Relaxed point defects in Zn3SeS2 (P3m1)

Each is one defect in a periodic cell, named by the atoms that it adds and removes. Nearby atoms may have rearranged, and its site needn't be the most stable one. Unless it was free, the lattice is the bulk crystal's, which may come from another functional.

One Zn vacancy (S20Se10Zn29, net moment 0.5 μB), relaxed in r2SCAN+rVV10:
59
Lattice="-9.6503 3.343 0 -5.7902 -3.343 -9.4591 1.9301 -3.343 18.9182" pbc="T T T"
Zn -5.782 -3.336 -9.401
Se -5.753 -3.11 -6.983
Se -11.53 0.008 -7.007
Zn -9.549 -1.102 -6.102
Zn -13.541 -1.036 -6.116
S -5.8 -1.114 -3.889
S -13.514 -1.098 -3.794
S -9.642 -1.113 -3.786
Zn -11.583 -2.214 -3.069
Zn -7.639 -2.176 -3.062
Zn -3.952 -2.177 -3.072
Zn -9.663 1.124 -3.066
S -11.586 -2.224 -0.726
S -7.73 -2.228 -0.713
S -3.864 -2.231 -0.72
S -9.651 1.128 -0.722
S -5.789 1.12 -0.724
Zn -5.795 -3.34 0.001
Zn -11.579 0.01 -0.005
Zn -7.719 0.005 -0.006
Zn -3.857 0.004 -0.006
Se -9.676 -3.351 2.451
Se -5.831 -3.386 2.459
Se -11.562 0.049 2.455
Se -7.727 0.042 2.453
Se -3.853 -0.006 2.452
Zn -3.845 -4.452 3.346
Zn -1.833 -1.022 3.343
Zn -9.645 -1.111 3.36
Zn -5.802 -1.125 3.353
S -7.736 -4.474 5.659
S -3.856 -4.458 5.66
S -9.644 -1.117 5.671
S -5.789 -1.114 5.665
S -1.919 -1.094 5.663
Zn -5.8 -5.576 6.396
Zn -7.714 -2.251 6.398
Zn -11.579 -2.245 6.396
Zn -3.841 -2.222 6.393
Zn -9.65 1.124 6.402
S -5.784 -5.573 8.726
S -11.573 -2.229 8.723
S -7.704 -2.234 8.735
S -3.857 -2.233 8.722
S -0.008 -2.234 8.742
Zn -5.781 -3.35 9.511
Zn -9.648 -3.339 9.452
Zn -1.933 -3.348 9.519
Zn -7.726 -0.003 9.456
Zn -3.865 -0.01 9.453
Se -5.616 -3.451 11.934
Se -2.132 -3.475 11.935
Se -7.743 -0.027 11.915
Zn -5.793 -1.217 12.8
Zn -1.982 -1.229 12.798
Zn -9.747 -1.089 12.802
S -9.673 -1.117 15.122
S -5.79 -1.128 15.119
Zn -3.869 -2.326 15.846
